Relaxed crystal structures

CaCo4O8 (C2/m), relaxed in r2SCAN+U:
{"group": "C2/m", "cell": {"a": 9.686, "b": 5.616, "c": 6.324, "beta": 119.72}, "sites": [["Ca", "2a", 0, 0, 0], ["Co", "2c", 0, 0, 0.5], ["Co", "2d", 0, 0.5, 0.5], ["Co", "4f", 0.25, 0.25, 0.5], ["O", "4i", 0.2252, 0, 0.6719], ["O", "4i", 0.2728, 0, 0.3197], ["O", "8j", 0.0284, 0.2492, 0.3217]]}

Ca3Co16GaO32 (P1), relaxed in r2SCAN+U:
{"group": "P1", "cell": {"a": 8.389, "b": 8.391, "c": 8.352, "alpha": 95.53, "beta": 95.35, "gamma": 84.36}, "sites": [["Ga", "1a", 0.9963, 0.0191, 0.0027], ["Ca", "1a", 0.4895, 0.0048, 0.4936], ["Ca", "1a", 0.0065, 0.4983, 0.5056], ["Ca", "1a", 0.4989, 0.4973, -0.0007], ["Co", "1a", -0.002, 0.4972, 0.0018], ["Co", "1a", 0.0096, 0.7549, 0.2381], ["Co", "1a", 0.7494, 0.4987, 0.7485], ["Co", "1a", 0.7637, 0.7553, -0.009], ["Co", "1a", 0.5015, 0.5018, 0.4986], ["Co", "1a", 0.498, 0.7514, 0.7494], ["Co", "1a", 0.2518, 0.4995, 0.2513], ["Co", "1a", 0.2497, 0.7501, 0.5022], ["Co", "1a", -0.002, -0.001, 0.5033], ["Co", "1a", -0.01, 0.2432, 0.762], ["Co", "1a", 0.7632, 0.0065, 0.238], ["Co", "1a", 0.7499, 0.2507, 0.4967], ["Co", "1a", 0.502, 0.0022, 0.0003], ["Co", "1a", 0.5033, 0.252, 0.2487], ["Co", "1a", 0.2377, -0.0066, 0.7654], ["Co", "1a", 0.2393, 0.2428, 0.0084], ["O", "1a", 0.7624, 0.2769, 0.7259], ["O", "1a", 0.231, 0.7243, 0.2706], ["O", "1a", 0.9728, 0.4719, 0.7737], ["O", "1a", 0.0246, 0.5282, 0.2308], ["O", "1a", 0.2258, 0.4694, 0.0233], ["O", "1a", 0.7703, 0.5283, 0.9771], ["O", "1a", 0.988, 0.7271, 0.011], ["O", "1a", 0.0104, 0.2603, 0.9928], ["O", "1a", 0.2744, 0.2757, 0.2333], ["O", "1a", 0.7289, 0.7242, 0.7677], ["O", "1a", 0.4762, 0.4807, 0.2696], ["O", "1a", 0.524, 0.5244, 0.7281], ["O", "1a", 0.7315, 0.4781, 0.5223], ["O", "1a", 0.2737, 0.5215, 0.4759], ["O", "1a", 0.477, 0.732, 0.5258], ["O", "1a", 0.5269, 0.273, 0.4763], ["O", "1a", 0.7865, 0.7795, 0.2132], ["O", "1a", 0.214, 0.2202, 0.7886], ["O", "1a", 0.9935, 0.9808, 0.2332], ["O", "1a", 0.0096, 0.0154, 0.769], ["O", "1a", 0.2225, 0.9781, 0.5366], ["O", "1a", 0.772, 0.0237, 0.4668], ["O", "1a", 0.9757, 0.2254, 0.533], ["O", "1a", 0.0201, 0.773, 0.4648], ["O", "1a", 0.2767, 0.7653, 0.7326], ["O", "1a", 0.7334, 0.2335, 0.2731], ["O", "1a", 0.4671, 0.9764, 0.7735], ["O", "1a", 0.536, 0.0235, 0.2245], ["O", "1a", 0.7668, 0.9817, 0.0073], ["O", "1a", 0.237, 0.02, 0.9971], ["O", "1a", 0.4665, 0.2271, 0.0185], ["O", "1a", 0.5366, 0.7748, 0.9788]]}

Ca3HgCo16O32 (P1), relaxed in r2SCAN+U:
{"group": "P1", "cell": {"a": 8.484, "b": 8.516, "c": 8.47, "alpha": 97.38, "beta": 97.29, "gamma": 82.42}, "sites": [["Hg", "1a", 0.9976, 0.0066, 0.0039], ["Ca", "1a", 0.4958, -0.0024, 0.4929], ["Ca", "1a", 0.0097, 0.4961, 0.5013], ["Ca", "1a", 0.4954, 0.5049, 0.0029], ["Co", "1a", 0.0013, 0.4989, 0.0002], ["Co", "1a", -0.0008, 0.7488, 0.2512], ["Co", "1a", 0.7494, 0.4993, 0.7498], ["Co", "1a", 0.7503, 0.7485, 0.0007], ["Co", "1a", 0.4991, 0.5007, 0.4999], ["Co", "1a", 0.5006, 0.751, 0.7485], ["Co", "1a", 0.2506, 0.5009, 0.2502], ["Co", "1a", 0.2488, 0.7503, 0.5004], ["Co", "1a", -0.002, -0.0004, 0.5013], ["Co", "1a", 0.0007, 0.2503, 0.7498], ["Co", "1a", 0.7491, -0.0013, 0.2508], ["Co", "1a", 0.7489, 0.2496, 0.5006], ["Co", "1a", 0.5028, 0.0019, -0.0017], ["Co", "1a", 0.4997, 0.252, 0.2492], ["Co", "1a", 0.2511, 0.0028, 0.7493], ["Co", "1a", 0.2532, 0.2513, -0.0018], ["O", "1a", 0.7737, 0.2785, 0.7248], ["O", "1a", 0.2204, 0.7257, 0.275], ["O", "1a", 0.9747, 0.4769, 0.7737], ["O", "1a", 0.0235, 0.5235, 0.2256], ["O", "1a", 0.2252, 0.4768, 0.0211], ["O", "1a", 0.7737, 0.522, 0.975], ["O", "1a", 0.9755, 0.7243, 0.0254], ["O", "1a", 0.0276, 0.2742, 0.9759], ["O", "1a", 0.2813, 0.2751, 0.2236], ["O", "1a", 0.7226, 0.7202, 0.7724], ["O", "1a", 0.4786, 0.4746, 0.2718], ["O", "1a", 0.5242, 0.5256, 0.7296], ["O", "1a", 0.729, 0.4746, 0.5259], ["O", "1a", 0.2731, 0.5251, 0.4768], ["O", "1a", 0.4781, 0.7281, 0.5267], ["O", "1a", 0.5234, 0.2724, 0.4753], ["O", "1a", 0.7768, 0.774, 0.2258], ["O", "1a", 0.2256, 0.2217, 0.7703], ["O", "1a", 0.9739, 0.9719, 0.2687], ["O", "1a", 0.0271, 0.0261, 0.7349], ["O", "1a", 0.226, 0.9784, 0.5272], ["O", "1a", 0.7692, 0.0265, 0.4782], ["O", "1a", 0.972, 0.2269, 0.5227], ["O", "1a", 0.0218, 0.7716, 0.4755], ["O", "1a", 0.2799, 0.78, 0.7295], ["O", "1a", 0.7228, 0.225, 0.2782], ["O", "1a", 0.4794, 0.977, 0.7714], ["O", "1a", 0.5215, 0.0265, 0.2231], ["O", "1a", 0.7273, 0.9734, 0.0242], ["O", "1a", 0.2775, 0.0256, 0.9732], ["O", "1a", 0.4808, 0.2268, 0.0227], ["O", "1a", 0.5226, 0.7764, 0.9744]]}

CaCo4O8 (C2/m), relaxed in r2SCANh:
{"group": "C2/m", "cell": {"a": 9.639, "b": 5.581, "c": 6.316, "beta": 119.69}, "sites": [["Ca", "2a", 0, 0, 0], ["Co", "2c", 0, 0, 0.5], ["Co", "2d", 0, 0.5, 0.5], ["Co", "4f", 0.25, 0.25, 0.5], ["O", "4i", 0.2247, 0, 0.6702], ["O", "4i", 0.2731, 0, 0.3213], ["O", "8j", 0.0289, 0.2492, 0.3231]]}

Ca3BeCo16O32 (P1), relaxed in r2SCAN+U:
{"group": "P1", "cell": {"a": 8.421, "b": 8.424, "c": 8.248, "alpha": 95.33, "beta": 95.35, "gamma": 83.36}, "sites": [["Be", "1a", 1.0729, 0.0747, 0.0896], ["Ca", "1a", 0.5148, 0.0039, 0.5133], ["Ca", "1a", 0.0018, 0.5225, 0.5203], ["Ca", "1a", 0.5029, 0.4886, -0.0022], ["Co", "1a", -0.0044, 0.4952, 0.0067], ["Co", "1a", 0.0137, 0.7606, 0.2327], ["Co", "1a", 0.7473, 0.4968, 0.7522], ["Co", "1a", 0.7514, 0.7526, -0.0045], ["Co", "1a", 0.5011, 0.502, 0.499], ["Co", "1a", 0.4947, 0.7467, 0.7522], ["Co", "1a", 0.2505, 0.5015, 0.2502], ["Co", "1a", 0.2549, 0.7558, 0.4934], ["Co", "1a", 0.011, 0.0123, 0.4878], ["Co", "1a", -0.0069, 0.2411, 0.7556], ["Co", "1a", 0.7585, 0.0133, 0.2329], ["Co", "1a", 0.755, 0.2571, 0.496], ["Co", "1a", 0.4919, -0.006, 0.0086], ["Co", "1a", 0.4995, 0.2497, 0.2515], ["Co", "1a", 0.2358, -0.007, 0.7552], ["Co", "1a", 0.2464, 0.2456, 0.005], ["O", "1a", 0.7686, 0.2698, 0.7223], ["O", "1a", 0.2343, 0.7248, 0.2583], ["O", "1a", 0.9733, 0.4664, 0.78], ["O", "1a", 0.0254, 0.5363, 0.2371], ["O", "1a", 0.2254, 0.4708, 0.021], ["O", "1a", 0.7689, 0.5277, 0.9866], ["O", "1a", 0.9777, 0.7195, 0.0098], ["O", "1a", 0.0231, 0.2464, 1.0033], ["O", "1a", 0.2693, 0.2755, 0.2333], ["O", "1a", 0.7188, 0.7254, 0.7717], ["O", "1a", 0.4738, 0.4763, 0.2674], ["O", "1a", 0.519, 0.5245, 0.7291], ["O", "1a", 0.7298, 0.4792, 0.5209], ["O", "1a", 0.2723, 0.5282, 0.4758], ["O", "1a", 0.4804, 0.7312, 0.5239], ["O", "1a", 0.5299, 0.2734, 0.4803], ["O", "1a", 0.7899, 0.7895, 0.2229], ["O", "1a", 0.2215, 0.2148, 0.7818], ["O", "1a", 0.9951, 0.9964, 0.2287], ["O", "1a", 0.0198, 0.0156, 0.7151], ["O", "1a", 0.2379, 0.9835, 0.5255], ["O", "1a", 0.786, 0.0307, 0.4612], ["O", "1a", 0.9796, 0.2404, 0.5235], ["O", "1a", 0.0285, 0.7874, 0.4592], ["O", "1a", 0.2695, 0.7707, 0.7235], ["O", "1a", 0.7246, 0.233, 0.2617], ["O", "1a", 0.462, 0.9717, 0.7807], ["O", "1a", 0.5344, 0.0224, 0.2372], ["O", "1a", 0.7159, 0.9785, 0.01], ["O", "1a", 0.2427, 0.0193, 0.9999], ["O", "1a", 0.4665, 0.2209, 0.0192], ["O", "1a", 0.524, 0.7659, 0.9846]]}

Ca3Co16VO32 (P1), relaxed in r2SCAN+U:
{"group": "P1", "cell": {"a": 8.368, "b": 8.391, "c": 8.328, "alpha": 95.29, "beta": 95.25, "gamma": 84.86}, "sites": [["V", "1a", 0.9987, 0.0085, 0.0224], ["Ca", "1a", 0.5069, -0.0032, 0.4991], ["Ca", "1a", -0.0078, 0.5088, 0.5008], ["Ca", "1a", 0.5048, 0.4949, -0.0006], ["Co", "1a", 0.0014, 0.4998, 0.0001], ["Co", "1a", 0.0115, 0.7608, 0.2398], ["Co", "1a", 0.7491, 0.5013, 0.7496], ["Co", "1a", 0.7655, 0.7637, -0.0116], ["Co", "1a", 0.4981, 0.4993, 0.502], ["Co", "1a", 0.4998, 0.75, 0.7506], ["Co", "1a", 0.2496, 0.4959, 0.2516], ["Co", "1a", 0.2509, 0.7489, 0.4982], ["Co", "1a", 0.0013, 0.0034, 0.4959], ["Co", "1a", -0.0125, 0.2383, 0.7546], ["Co", "1a", 0.7618, 0.014, 0.238], ["Co", "1a", 0.7479, 0.2529, 0.4956], ["Co", "1a", 0.4981, 0.0009, 0.0015], ["Co", "1a", 0.4972, 0.25, 0.2512], ["Co", "1a", 0.2345, -0.0113, 0.7541], ["Co", "1a", 0.234, 0.2368, 0.0099], ["O", "1a", 0.767, 0.2703, 0.7237], ["O", "1a", 0.2383, 0.7233, 0.2735], ["O", "1a", 0.9806, 0.4625, 0.7743], ["O", "1a", 0.0224, 0.5336, 0.226], ["O", "1a", 0.2266, 0.4621, 0.022], ["O", "1a", 0.777, 0.5385, 0.9803], ["O", "1a", 0.9924, 0.7658, 0.01], ["O", "1a", 0.001, 0.2343, 0.9858], ["O", "1a", 0.2655, 0.2732, 0.2367], ["O", "1a", 0.7295, 0.7288, 0.7659], ["O", "1a", 0.4715, 0.4762, 0.271], ["O", "1a", 0.5231, 0.5247, 0.7317], ["O", "1a", 0.7259, 0.4771, 0.5207], ["O", "1a", 0.2674, 0.5233, 0.479], ["O", "1a", 0.4741, 0.7281, 0.5216], ["O", "1a", 0.524, 0.2698, 0.4799], ["O", "1a", 0.7865, 0.7897, 0.2109], ["O", "1a", 0.2102, 0.2104, 0.7827], ["O", "1a", 0.9976, 0.9932, 0.2488], ["O", "1a", 0.0085, 0.0116, 0.7284], ["O", "1a", 0.2305, 0.9771, 0.5279], ["O", "1a", 0.7747, 0.0261, 0.4651], ["O", "1a", 0.9767, 0.2314, 0.5268], ["O", "1a", 0.0252, 0.7763, 0.4688], ["O", "1a", 0.2664, 0.7684, 0.7239], ["O", "1a", 0.7269, 0.2395, 0.2725], ["O", "1a", 0.4592, 0.9807, 0.7758], ["O", "1a", 0.5362, 0.021, 0.2247], ["O", "1a", 0.7749, 0.9946, 0.0015], ["O", "1a", 0.2179, 0.0018, 0.9837], ["O", "1a", 0.4601, 0.223, 0.0202], ["O", "1a", 0.539, 0.7765, 0.981]]}

LiCa3Co16O32 (P1), relaxed in r2SCAN+U:
{"group": "P1", "cell": {"a": 11.212, "b": 11.223, "c": 12.669, "alpha": 116.44, "beta": 116.1, "gamma": 60.02}, "sites": [["Li", "1a", 0.277, 0.0148, 0.3129], ["Li", "1a", 0.8144, 0.4579, 0.8303], ["Ca", "1a", 0.3303, 0.5028, 0.8201], ["Ca", "1a", 0.3403, 0.4996, 0.3218], ["Ca", "1a", 0.3401, 0.9985, 0.8181], ["Ca", "1a", 0.8384, 0.0014, 0.3219], ["Ca", "1a", 0.8397, 0.9899, 0.8213], ["Ca", "1a", 0.8413, 0.5043, 0.3241], ["Co", "1a", 0.0856, 0.4996, 0.0655], ["Co", "1a", 0.0895, 0.7493, 0.0732], ["Co", "1a", 0.0898, 0.2477, 0.5692], ["Co", "1a", 0.0904, 0.2497, 0.0712], ["Co", "1a", 0.0898, 0.4984, 0.5702], ["Co", "1a", 0.0898, 0.7478, 0.5708], ["Co", "1a", 0.091, 0.9964, 0.5697], ["Co", "1a", 0.0914, 0.9968, 0.0748], ["Co", "1a", 0.3387, 0.2479, 0.0704], ["Co", "1a", 0.3392, 0.4969, 0.0704], ["Co", "1a", 0.3387, 0.9971, 0.5662], ["Co", "1a", 0.3401, 0.2467, 0.5664], ["Co", "1a", 0.3395, 0.7486, 0.571], ["Co", "1a", 0.3409, 0.4989, 0.5722], ["Co", "1a", 0.3411, 0.7485, 0.0755], ["Co", "1a", 0.3421, 0.9961, 0.0755], ["Co", "1a", 0.5883, 0.7496, 0.5705], ["Co", "1a", 0.5877, 0.9975, 0.5655], ["Co", "1a", 0.5889, 0.2474, 0.0709], ["Co", "1a", 0.5888, 0.4963, 0.0707], ["Co", "1a", 0.5889, 0.7463, 0.0697], ["Co", "1a", 0.5887, 0.9984, 0.0706], ["Co", "1a", 0.5923, 0.2491, 0.574], ["Co", "1a", 0.5932, 0.5002, 0.5771], ["Co", "1a", 0.8372, 0.4988, 0.069], ["Co", "1a", 0.8378, 0.7466, 0.0663], ["Co", "1a", 0.8387, 0.2473, 0.0721], ["Co", "1a", 0.8389, 0.9987, 0.0724], ["Co", "1a", 0.8402, 0.7484, 0.5711], ["Co", "1a", 0.841, 0.9979, 0.5719], ["Co", "1a", 0.8421, 0.2498, 0.5748], ["Co", "1a", 0.8423, 0.5007, 0.577], ["O", "1a", 0.2023, 0.1116, 0.6582], ["O", "1a", 0.2017, 0.3718, 0.1626], ["O", "1a", 0.202, 0.8653, 0.6607], ["O", "1a", 0.2029, 0.6087, 0.16], ["O", "1a", 0.2033, 0.8652, 0.1646], ["O", "1a", 0.2046, 0.3577, 0.6576], ["O", "1a", 0.2051, 0.6105, 0.6612], ["O", "1a", 0.2095, 0.1019, 0.1668], ["O", "1a", 0.2244, 0.8857, 0.4821], ["O", "1a", 0.2264, 0.1349, 0.477], ["O", "1a", 0.2274, 0.3868, 0.9824], ["O", "1a", 0.2286, 0.6334, 0.9836], ["O", "1a", 0.2294, 0.8853, 0.9875], ["O", "1a", 0.23, 0.631, 0.4816], ["O", "1a", 0.231, 0.3857, 0.4831], ["O", "1a", 0.2326, 0.1241, 0.9794], ["O", "1a", 0.4499, 0.3633, 0.1598], ["O", "1a", 0.4503, 0.3631, 0.6619], ["O", "1a", 0.4509, 0.1108, 0.6525], ["O", "1a", 0.4521, 0.8631, 0.6588], ["O", "1a", 0.453, 0.1086, 0.1575], ["O", "1a", 0.4526, 0.6109, 0.6602], ["O", "1a", 0.4542, 0.6057, 0.1588], ["O", "1a", 0.4561, 0.8586, 0.1593], ["O", "1a", 0.4756, 0.3849, 0.9796], ["O", "1a", 0.4763, 0.8839, 0.9814], ["O", "1a", 0.4774, 0.1312, 0.9807], ["O", "1a", 0.478, 0.1356, 0.4819], ["O", "1a", 0.4778, 0.6318, 0.9819], ["O", "1a", 0.4778, 0.8827, 0.479], ["O", "1a", 0.4805, 0.3873, 0.4845], ["O", "1a", 0.4798, 0.6334, 0.4834], ["O", "1a", 0.6981, 0.8645, 0.6585], ["O", "1a", 0.6994, 0.1108, 0.1616], ["O", "1a", 0.6987, 0.6119, 0.1596], ["O", "1a", 0.7014, 0.8603, 0.1585], ["O", "1a", 0.702, 0.3633, 0.1618], ["O", "1a", 0.7016, 0.6154, 0.6621], ["O", "1a", 0.7035, 0.1085, 0.6611], ["O", "1a", 0.7059, 0.3657, 0.6663], ["O", "1a", 0.7244, 0.6344, 0.9794], ["O", "1a", 0.7253, 0.3837, 0.984], ["O", "1a", 0.7248, 0.8866, 0.9838], ["O", "1a", 0.7284, 0.1347, 0.9823], ["O", "1a", 0.7277, 0.6332, 0.4836], ["O", "1a", 0.7284, 0.8877, 0.4834], ["O", "1a", 0.7286, 0.3894, 0.4893], ["O", "1a", 0.7303, 0.1341, 0.4842], ["O", "1a", 0.9457, 0.3653, 0.1629], ["O", "1a", 0.9481, 0.8606, 0.1609], ["O", "1a", 0.949, 0.613, 0.1542], ["O", "1a", 0.9512, 0.113, 0.1608], ["O", "1a", 0.9512, 0.8643, 0.6612], ["O", "1a", 0.9519, 0.6104, 0.6585], ["O", "1a", 0.9548, 0.107, 0.6581], ["O", "1a", 0.9569, 0.3611, 0.66], ["O", "1a", 0.9693, 0.3931, 0.9751], ["O", "1a", 0.9731, 0.1279, 0.9803], ["O", "1a", 0.9749, 0.3856, 0.4822], ["O", "1a", 0.9754, 0.6367, 0.9818], ["O", "1a", 0.9762, 0.6337, 0.4806], ["O", "1a", 0.9759, 0.8859, 0.4802], ["O", "1a", 0.9781, 0.1339, 0.481], ["O", "1a", 0.9778, 0.8866, 0.9838]]}

Ca3Co16MnO32 (P1), relaxed in r2SCAN+U:
{"group": "P1", "cell": {"a": 8.416, "b": 8.466, "c": 8.381, "alpha": 96.6, "beta": 96.21, "gamma": 83.11}, "sites": [["Mn", "1a", 0.9946, 0.0038, 0.0015], ["Ca", "1a", 0.5089, -0.0081, 0.4991], ["Ca", "1a", -0.0038, 0.5047, 0.5], ["Ca", "1a", 0.499, 0.5053, -0.0006], ["Co", "1a", 0.0001, 0.5, 0], ["Co", "1a", 0.0036, 0.7541, 0.2447], ["Co", "1a", 0.7497, 0.5, 0.7504], ["Co", "1a", 0.754, 0.7534, -0.0053], ["Co", "1a", 0.4989, 0.499, 0.5018], ["Co", "1a", 0.5007, 0.7496, 0.7501], ["Co", "1a", 0.2492, 0.499, 0.2511], ["Co", "1a", 0.2509, 0.75, 0.4993], ["Co", "1a", 0.0021, 0.0022, 0.4973], ["Co", "1a", -0.0027, 0.2478, 0.7521], ["Co", "1a", 0.7539, 0.0038, 0.2456], ["Co", "1a", 0.7499, 0.2505, 0.4997], ["Co", "1a", 0.5014, 0.0008, -0.0009], ["Co", "1a", 0.4993, 0.25, 0.251], ["Co", "1a", 0.2491, -0.0034, 0.7517], ["Co", "1a", 0.2474, 0.2468, 0.0041], ["O", "1a", 0.776, 0.271, 0.7248], ["O", "1a", 0.2276, 0.725, 0.2743], ["O", "1a", 0.9799, 0.4688, 0.7713], ["O", "1a", 0.0211, 0.5307, 0.2285], ["O", "1a", 0.2284, 0.469, 0.022], ["O", "1a", 0.7725, 0.5299, 0.9788], ["O", "1a", 0.9824, 0.7343, 0.0174], ["O", "1a", 0.0199, 0.2641, 0.9812], ["O", "1a", 0.274, 0.2714, 0.2278], ["O", "1a", 0.7274, 0.7255, 0.7723], ["O", "1a", 0.4765, 0.4717, 0.2716], ["O", "1a", 0.5233, 0.5244, 0.7307], ["O", "1a", 0.7275, 0.4724, 0.5209], ["O", "1a", 0.269, 0.5274, 0.48], ["O", "1a", 0.4747, 0.726, 0.5205], ["O", "1a", 0.5235, 0.2694, 0.4782], ["O", "1a", 0.7809, 0.7787, 0.2211], ["O", "1a", 0.2224, 0.2207, 0.7785], ["O", "1a", 0.9833, 0.9788, 0.2614], ["O", "1a", 0.0215, 0.0224, 0.7334], ["O", "1a", 0.2313, 0.976, 0.5245], ["O", "1a", 0.7752, 0.0273, 0.4748], ["O", "1a", 0.9778, 0.2296, 0.525], ["O", "1a", 0.024, 0.7758, 0.4723], ["O", "1a", 0.2712, 0.776, 0.7253], ["O", "1a", 0.7229, 0.2305, 0.275], ["O", "1a", 0.4714, 0.9786, 0.7704], ["O", "1a", 0.5261, 0.0264, 0.2283], ["O", "1a", 0.736, 0.9791, 0.0158], ["O", "1a", 0.2657, 0.0211, 0.9799], ["O", "1a", 0.4724, 0.2287, 0.0227], ["O", "1a", 0.5292, 0.7749, 0.9788]]}
